Relaxed point defects in Sc3RhO6 (R-3)

Each is one defect in a periodic cell, named by the atoms that it adds and removes. Nearby atoms may have rearranged, and its site needn't be the most stable one. Unless it was free, the lattice is the bulk crystal's, which may come from another functional.

Ca in place of one Sc atom (CaO48Rh8Sc23, charge +1), loosely relaxed in r2SCAN:
80
Lattice="0 0 -10.3168 -8.832 5.0992 -3.4389 8.832 5.0992 -3.4389" pbc="T T T"
O 0.663 8.661 -15.972
Sc -1.243 8.42 -15.069
O 2.638 7.767 -14.439
O -5.163 4.141 -13.09
O 3.626 4.175 -13.056
O -1.003 8.708 -13.059
O 0.543 3.638 -12.466
O -1.584 5.312 -12.496
Sc -3.66 5.628 -12.468
Sc 5.056 5.645 -12.448
O 0.908 6.296 -12.443
Sc 2.207 7.966 -12.41
O 7.951 5.477 -12.061
Rh 4.446 2.58 -12.034
Rh 0.012 10.174 -11.991
Sc -1.39 3.401 -11.664
Sc 2.097 4.752 -11.659
O -5.509 6.418 -11.693
O -2.928 7.443 -11.691
Sc -6.641 4.635 -11.596
O 3.393 6.406 -11.612
Sc -0.831 7.107 -11.645
O -3.45 4.016 -11.08
O 5.627 4.112 -11.146
O 2.618 2.72 -10.98
O 0.74 8.501 -11.013
Rh 4.391 7.651 -10.358
O -1.091 3.888 -9.757
O -7.052 4.895 -9.607
O 1.81 5.003 -9.639
O -0.777 6.736 -9.624
Sc -3.129 4.302 -9.1
Sc 5.849 4.287 -9.055
O 5.027 6.216 -9.063
O -3.868 6.229 -9.034
O 2.921 7.867 -8.986
Sc 0.819 8.111 -9.02
Sc 2.303 3.014 -8.949
O 0.524 0.937 -8.656
Rh 0.026 5.155 -8.619
O -3.079 2.348 -8.406
O -5.052 3.996 -8.179
O 3.888 4.001 -8.249
Sc -5.801 5.928 -8.173
Sc 3.094 5.964 -8.209
Sc -2.259 7.301 -8.222
O -0.919 8.969 -8.237
Ca -0.966 2.53 -7.962
O -1.789 5.219 -7.602
O 7.036 5.235 -7.574
O 1.088 6.559 -7.579
O 0.944 3.631 -7.511
Rh 4.383 2.536 -6.924
Rh 0.053 10.112 -6.918
O 3.403 6.121 -6.183
O -2.6 7.505 -6.194
O -5.441 6.231 -6.145
O -0.707 1.636 -5.989
O 2.897 2.733 -5.561
O 5.381 3.726 -5.62
O -3.462 3.771 -5.62
Sc -2.172 5.422 -5.579
Sc 6.684 5.411 -5.574
Sc 1.412 6.718 -5.573
Sc 0.827 3.04 -5.498
Rh 4.414 7.608 -5.176
O -0.963 3.902 -4.786
Sc 3.636 4.536 -4.776
Sc -5.203 4.586 -4.785
O -7.322 4.858 -4.838
O -0.561 6.512 -4.764
Sc -2.259 2.224 -4.744
O 1.559 4.852 -4.697
O -3.665 6.027 -4.161
O 1.067 1.422 -4.095
O 5.185 5.963 -4.142
Rh -0.02 5.087 -3.448
O -2.64 2.343 -2.74
Sc 1.358 1.714 -2.101
O -0.582 1.414 -1.256

Ca in place of one Sc atom (CaO108Rh18Sc53, charge -1), relaxed in r2SCAN:
180
Lattice="4.416 -7.6488 10.3168 -8.832 0 10.3168 -4.416 -7.6488 -10.3168" pbc="T T T"
O -5.454 -9.092 -6.178
O -5.139 -6.008 -6.048
Rh -4.407 -7.65 -5.116
O -3.651 -9.318 -4.132
O -6.211 -7.49 -4.114
O -3.349 -6.193 -4.11
O -1.533 -9.973 -2.145
Sc -3.622 -9.693 -2.119
O -7.882 -8.98 -2.119
Sc -6.581 -7.316 -2.108
Sc -3.041 -5.941 -2.107
O -3.833 -3.983 -2.123
O -0.58 -13.864 -1.319
Sc -1.363 -11.891 -1.34
Sc -6.671 -10.526 -1.327
O -5.369 -8.868 -1.312
Sc -9.626 -8.156 -1.324
Sc -0.795 -8.165 -1.322
O -11.701 -7.865 -1.337
O -2.885 -7.867 -1.311
O -4.992 -6.216 -1.313
Sc -5.778 -4.258 -1.326
Sc -2.251 -2.883 -1.323
O -0.956 -1.234 -1.338
O -3.404 -11.293 -0.724
O -8.088 -6.722 -0.691
O -1.773 -4.936 -0.694
Rh -4.416 -7.649 0.002
O -1.063 -11.495 0.604
O -7.054 -10.364 0.691
O -9.564 -8.569 0.696
O -0.744 -8.55 0.697
O -5.454 -4.018 0.695
O -2.647 -2.756 0.694
O -12.158 -6.48 1.199
Sc -3.047 -11.04 1.299
O -3.84 -9.078 1.318
O -5.945 -7.433 1.316
Sc -8.03 -7.136 1.329
O -3.465 -6.433 1.316
Sc -2.161 -4.781 1.325
Rh -8.831 -10.201 1.723
Rh 0.021 -10.174 1.717
Rh -4.422 -2.556 1.722
O -3 -12.956 2.044
Ca -0.786 -13.26 2.079
O -5.029 -11.306 2.126
Sc -5.786 -9.359 2.112
Sc -11.072 -7.973 2.111
Sc -2.249 -7.985 2.113
O -0.948 -6.325 2.13
Sc -5.209 -5.611 2.115
O -7.291 -5.309 2.131
O -0.581 -3.679 2.12
Sc -1.389 -1.718 2.107
O -9.752 -6.319 2.155
O -8.091 -11.834 2.75
O -10.613 -10.041 2.745
O -1.775 -10.022 2.739
O -7.791 -8.739 2.745
O -3.67 -4.186 2.744
O -6.204 -2.379 2.75
O 0.871 -11.743 2.769
O 1.057 -8.72 2.761
O -3.393 -1.1 2.755
Rh -4.446 -12.744 3.423
Rh 0.002 -5.104 3.44
Rh -8.815 -5.095 3.454
O -5.454 -9.104 4.133
O -11.466 -7.816 4.143
O -2.632 -7.815 4.132
O -5.159 -6.016 4.137
O -3.836 -14.177 4.74
O -3.466 -11.521 4.725
O 0.951 -3.884 4.749
O -5.952 -12.532 4.783
Sc -8.032 -12.241 4.773
Sc 0.8 -12.23 4.759
Sc -10.995 -9.87 4.761
Sc -2.16 -9.869 4.753
Sc -7.46 -8.486 4.764
Sc 1.375 -8.488 4.775
O -8.241 -6.531 4.766
O 0.582 -6.53 4.761
O -10.344 -4.89 4.775
O -1.53 -4.883 4.753
Sc -3.615 -4.585 4.764
O -7.871 -3.875 4.771
Sc -6.578 -2.216 4.771
Sc -3.045 -0.832 4.765
Rh -4.413 -7.647 5.157
Sc -5.206 -10.708 5.545
Sc -1.368 -6.81 5.548
Sc -0.796 -3.051 5.544
Sc -5.777 -14.454 5.557
Sc -2.249 -13.069 5.551
O -9.78 -11.418 5.563
O -0.951 -11.391 5.566
O -7.297 -10.408 5.557
O 1.542 -10.402 5.588
O -9.408 -8.767 5.553
O -0.578 -8.761 5.565
Sc -10.198 -6.811 5.559
Sc -6.661 -5.426 5.557
Sc 2.164 -5.43 5.558
O -5.361 -3.766 5.565
Sc -9.626 -3.064 5.562
O -2.887 -2.761 5.558
O -4.995 -1.114 5.57
O -7.792 -13.84 6.191
O -3.666 -9.277 6.177
O -6.194 -7.478 6.184
O 2.635 -7.476 6.191
O -3.379 -6.184 6.178
O -8.083 -1.63 6.188
Rh -8.829 -10.195 6.868
Rh 0.001 -10.19 6.885
Rh -4.412 -2.548 6.879
O -5.444 -14.202 7.575
O -2.617 -12.914 7.581
O -5.149 -11.112 7.565
O -9.858 -6.568 7.583
O -1.056 -6.571 7.564
O -7.04 -5.269 7.576
O 1.768 -5.274 7.566
O -9.57 -3.48 7.579
O -0.767 -3.462 7.564
Sc -7.459 -13.583 8.214
O -8.243 -11.627 8.178
O -1.536 -9.986 8.192
Sc -3.618 -9.686 8.197
O -7.881 -8.976 8.185
O 0.947 -8.981 8.209
Sc -6.579 -7.32 8.203
Sc 2.245 -7.318 8.216
Sc -3.052 -5.941 8.2
O -3.838 -3.984 8.19
O -5.939 -2.34 8.197
Sc -8.031 -2.042 8.204
Rh -4.406 -12.739 8.593
Rh -8.823 -5.106 8.602
Rh -0.02 -5.1 8.58
Sc -6.663 -10.524 8.985
O -5.363 -8.865 8.992
Sc -0.805 -8.161 8.99
O -2.893 -7.862 9
O -4.997 -6.216 9.004
Sc -5.782 -4.26 8.997
O -6.186 -12.553 9.602
O -3.371 -11.28 9.62
O -8.076 -6.734 9.624
O 0.714 -6.726 9.599
O -1.798 -4.931 9.616
O -7.787 -3.64 9.623
Rh -4.421 -7.651 10.318
Rh -8.825 -0.024 10.29
O -7.032 -10.35 10.999
O -0.763 -8.582 11.009
O -5.453 -4.013 11.016
O 2.812 -7.564 11.505
Sc -6.561 -12.428 11.644
Sc -3.042 -11.034 11.64
O -3.842 -9.082 11.633
O -5.944 -7.442 11.639
Sc -8.031 -7.142 11.648
Sc 0.79 -7.146 11.625
O -3.479 -6.432 11.632
Sc -2.174 -4.772 11.64
Sc -7.467 -3.388 11.646
O -8.25 -1.444 11.63
O -4.967 -11.316 12.443
Sc -5.789 -9.374 12.442
Sc -2.261 -7.979 12.434
O -0.987 -6.325 12.445
Sc -5.216 -5.613 12.438
O -7.301 -5.316 12.443
O -5.448 -9.115 14.463
O -2.631 -7.819 14.459
O -5.158 -6.022 14.458
Rh -4.414 -7.651 15.484
